Relaxed surfaces of ZnFe2O4 (Fd-3m)

Miller indices refer to the conventional cell with roughly a = 8.4 Å. A slab's termination, or an adsorbate's site, needn't be the most stable one. Unless it was free, the lattice is the bulk crystal's, which may come from another functional.

A (221) slab (32 Fe, 64 O and 16 Zn atoms, net moment 0.4 μB), relaxed in r2SCAN with the first 46 atoms held:
112
Lattice="5.968 0 0 0 17.8062 0 0 0 26.294" pbc="T T F"
Fe 1.492 9.379 10.936
Fe 4.476 9.379 10.936
O 5.966 4.808 11.027
O 2.986 4.962 11.081
Zn 2.984 1.463 11.287
Fe 2.984 6.903 11.639
O 1.366 11.279 11.609
O 4.602 11.277 11.613
Fe 2.984 15.806 11.639
O 1.366 2.527 11.668
O 4.602 2.529 11.664
Zn 2.984 12.342 11.99
O 2.986 8.844 12.196
Fe 1.492 4.427 12.341
Fe 4.476 4.427 12.341
O 5.966 8.997 12.25
O 2.982 17.663 12.433
O 0.002 0.01 12.487
Zn 0 14.318 12.693
Fe 0 1.951 13.044
O 1.618 6.326 13.019
O 4.35 6.327 13.015
Fe 0 10.854 13.044
O 1.618 15.383 13.07
O 4.35 15.382 13.073
Zn 0 7.391 13.396
O 0.002 3.893 13.601
O 2.982 4.046 13.656
Fe 1.492 17.282 13.747
Fe 4.476 17.282 13.747
O 5.966 12.711 13.838
O 2.986 12.864 13.893
Zn 2.984 9.366 14.098
O 1.366 1.375 14.421
O 4.602 1.374 14.425
Fe 2.984 5.903 14.45
Fe 2.984 14.806 14.45
O 1.366 10.43 14.479
O 4.602 10.432 14.475
Zn 2.984 2.439 14.801
O 2.986 16.747 15.007
O 5.966 16.9 15.061
O 2.982 7.76 15.244
Fe 1.492 12.33 15.153
Fe 4.476 12.33 15.153
O 0.002 7.913 15.299
Zn 5.967 16.578 7.486
O 1.569 17.599 7.455
O 4.39 17.604 7.473
Fe -0.001 12.948 7.641
O 5.96 14.783 8.039
O 2.998 6.081 8.111
O 2.989 14.857 8.278
Fe 4.469 1.396 8.447
Fe 1.498 1.389 8.457
Fe 2.99 16.726 8.549
O 1.415 12.363 8.729
O 4.554 12.366 8.746
O 1.456 3.2 8.803
O 4.521 3.192 8.813
Zn 2.977 11.336 8.825
Fe 2.997 7.636 8.884
Zn 2.979 4.426 9.093
O 2.996 9.574 9.441
O 2.977 0.834 9.468
Fe 4.412 14.343 9.487
Fe 1.499 14.36 9.537
O 0.009 1.01 9.55
O 0.022 9.924 9.771
Fe 5.949 3.056 10.154
O 1.611 7.476 10.244
Fe 5.957 11.792 10.233
O 1.618 16.208 10.151
O 4.347 16.208 10.155
Zn 0.011 6.517 10.291
O 4.373 7.463 10.252
O 5.966 13.776 10.68
Zn 5.962 17.161 10.691
O 2.98 13.909 10.812
Zn -0.001 4.539 15.467
Fe 5.967 0.923 15.821
O 1.661 5.433 15.85
O 1.593 14.283 15.79
O 4.379 14.286 15.783
O 4.318 5.438 15.859
Fe 0.003 9.884 16.005
O 0.016 11.834 16.268
Zn 0.002 15.323 16.319
O 0.003 2.81 16.532
Fe 1.474 7.436 16.628
O 2.991 12.125 16.586
Fe 4.479 7.443 16.673
O 2.989 2.79 16.776
Zn 2.979 17.122 16.972
O 1.409 9.331 17.102
O 4.554 9.344 17.123
O 1.422 0.507 17.246
O 4.544 0.508 17.244
Zn 2.98 10.309 17.162
Fe 2.986 14.03 17.154
Fe 2.986 4.971 17.397
O 2.965 6.849 17.722
O 0.032 6.915 17.744
Fe 1.414 2.495 17.86
Fe 4.573 2.516 17.86
O 2.99 15.539 18.01
O 0 16.054 18.087
Fe 5.955 17.735 18.393
O 4.387 4.233 18.538
Zn 0.01 5.249 18.544
O 1.574 4.221 18.562
O 0.006 1.695 19.03

A (221) slab (32 Fe, 64 O and 16 Zn atoms, net moment 0.3 μB), relaxed in r2SCAN with the first 46 atoms held:
112
Lattice="5.968 0 0 0 17.8062 0 0 0 26.294" pbc="T T F"
Fe 1.492 9.379 10.936
Fe 4.476 9.379 10.936
O 5.966 4.808 11.027
O 2.986 4.962 11.081
Zn 2.984 1.463 11.287
Fe 2.984 6.903 11.639
O 1.366 11.279 11.609
O 4.602 11.277 11.613
Fe 2.984 15.806 11.639
O 1.366 2.527 11.668
O 4.602 2.529 11.664
Zn 2.984 12.342 11.99
O 2.986 8.844 12.196
Fe 1.492 4.427 12.341
Fe 4.476 4.427 12.341
O 5.966 8.997 12.25
O 2.982 17.663 12.433
O 0.002 0.01 12.487
Zn 0 14.318 12.693
Fe 0 1.951 13.044
O 1.618 6.326 13.019
O 4.35 6.327 13.015
Fe 0 10.854 13.044
O 1.618 15.383 13.07
O 4.35 15.382 13.073
Zn 0 7.391 13.396
O 0.002 3.893 13.601
O 2.982 4.046 13.656
Fe 1.492 17.282 13.747
Fe 4.476 17.282 13.747
O 5.966 12.711 13.838
O 2.986 12.864 13.893
Zn 2.984 9.366 14.098
O 1.366 1.375 14.421
O 4.602 1.374 14.425
Fe 2.984 5.903 14.45
Fe 2.984 14.806 14.45
O 1.366 10.43 14.479
O 4.602 10.432 14.475
Zn 2.984 2.439 14.801
O 2.986 16.747 15.007
O 5.966 16.9 15.061
O 2.982 7.76 15.244
Fe 1.492 12.33 15.153
Fe 4.476 12.33 15.153
O 0.002 7.913 15.299
Zn 5.965 16.577 7.487
O 1.568 17.595 7.456
O 4.389 17.605 7.472
Fe 5.967 12.947 7.641
O 5.96 14.782 8.04
O 3 6.08 8.112
O 2.989 14.855 8.278
Fe 1.499 1.392 8.449
Fe 4.47 1.391 8.456
Fe 2.987 16.725 8.55
O 1.414 12.36 8.729
O 4.555 12.363 8.746
O 1.455 3.202 8.805
O 4.521 3.19 8.812
Zn 2.977 11.335 8.826
Fe 2.997 7.636 8.883
Zn 2.979 4.425 9.089
O 2.996 9.574 9.445
O 2.977 0.835 9.467
O 0.01 1.011 9.549
Fe 4.412 14.344 9.487
Fe 1.499 14.359 9.536
O 0.022 9.922 9.773
Fe 5.952 3.055 10.151
O 1.611 7.473 10.248
Fe 5.956 11.793 10.231
O 1.618 16.207 10.151
O 4.348 16.208 10.154
Zn 0.009 6.515 10.284
O 4.372 7.462 10.257
O 5.967 13.774 10.681
Zn 5.963 17.161 10.692
O 2.981 13.908 10.813
Zn 0.083 4.534 15.467
Fe 0.008 0.916 15.838
O 4.433 5.54 15.84
O 1.598 14.264 15.795
O 4.386 14.277 15.777
O 1.749 5.428 15.895
Fe 0.056 9.907 16.018
O 0.02 11.821 16.291
Zn 0.007 15.324 16.337
O 0.043 2.836 16.528
Fe 4.6 7.385 16.596
O 3.013 12.101 16.592
Fe 1.587 7.489 16.683
O 3.032 2.844 16.768
Zn 3.003 17.149 16.971
O 4.582 9.202 17.089
O 1.47 9.326 17.14
Zn 3.065 10.281 17.138
O 1.449 0.538 17.227
O 4.572 0.536 17.24
Fe 2.997 14.029 17.155
Fe 3.044 4.938 17.395
O 0.126 6.895 17.736
O 3.244 6.882 17.678
Fe 1.444 2.498 17.866
Fe 4.623 2.5 17.869
O 3.02 15.548 17.988
O 0.033 16.023 18.1
Fe 0.027 17.719 18.428
O 4.437 4.236 18.532
O 1.643 4.245 18.57
Zn 0.055 5.239 18.556
O 0.05 1.743 19.034

A (111) slab (24 Fe, 48 O and 12 Zn atoms), relaxed in r2SCAN:
84
Lattice="5.968 0 0 0 10.2945 0 0 0 28.7283" pbc="T T F"
Fe 0.031 1.633 7.299
Zn 0.014 5.129 8.105
O 1.39 0.787 8.247
O 5.966 3.257 8.223
Zn 3.001 10.176 8.162
O 4.589 0.843 8.257
O 1.583 6.019 8.4
O 4.385 5.985 8.391
O 2.972 3.308 8.508
O 3.072 8.377 8.507
O 5.845 8.459 8.594
Fe 2.999 5.089 9.294
Fe 1.512 7.637 9.41
Fe 4.468 7.59 9.447
Fe 4.413 2.541 9.48
Fe 1.502 2.556 9.557
Fe 5.922 10.184 9.582
O 0.007 1.663 10.5
O 3.069 6.836 10.536
O 2.977 1.755 10.674
O 4.362 4.147 10.662
O 1.599 4.17 10.671
O 5.892 6.949 10.655
O 1.377 9.297 10.659
O 4.601 9.366 10.751
Zn 5.944 5.091 11.344
Zn 2.958 10.212 11.378
Fe 2.99 3.41 11.912
Fe 5.962 8.51 11.932
Zn 5.967 1.659 12.516
Zn 3.005 6.811 12.513
O 1.621 2.585 13.173
O 4.354 2.579 13.188
O 2.989 4.955 13.199
O 1.372 7.708 13.181
O 4.607 7.723 13.21
O 0.01 10.096 13.195
O 0.002 5.076 13.307
O 2.994 10.22 13.323
Fe 2.984 1.651 14.352
Fe 1.497 4.225 14.359
Fe 4.481 4.214 14.37
Fe 0.001 6.787 14.376
Fe 1.5 9.36 14.363
Fe 4.483 9.374 14.368
O 2.986 3.363 15.42
O 0.011 8.513 15.404
O 1.623 0.716 15.518
O 4.357 0.73 15.545
O 0.005 3.484 15.527
O 1.371 5.86 15.539
O 2.994 8.637 15.533
O 4.605 5.854 15.554
Zn 0.021 1.628 16.218
Zn 2.983 6.78 16.213
Fe 0.006 5.028 16.816
Fe 2.979 10.226 16.799
Zn 2.961 3.346 17.384
Zn 5.944 8.522 17.351
O 1.617 9.368 17.979
O 2.912 1.489 18.072
O 1.379 4.291 18.064
O 4.583 4.269 18.056
O 5.962 6.683 18.053
O 4.361 9.433 18.067
O 0.08 1.604 18.192
O 2.991 6.775 18.228
Fe 2.94 8.549 19.147
Fe 1.43 5.896 19.247
Fe 4.487 5.881 19.17
Fe 1.484 0.847 19.286
Fe 4.495 0.801 19.323
Fe 0.014 3.346 19.433
O 2.868 10.268 20.137
O 0.085 0.058 20.226
O 5.957 5.129 20.218
O 4.567 2.421 20.331
O 1.401 2.453 20.339
O 2.983 5.181 20.505
O 1.605 7.592 20.472
O 4.374 7.647 20.482
Zn 2.997 3.309 20.624
Zn 0.016 8.555 20.568
Fe 3.014 6.804 21.43
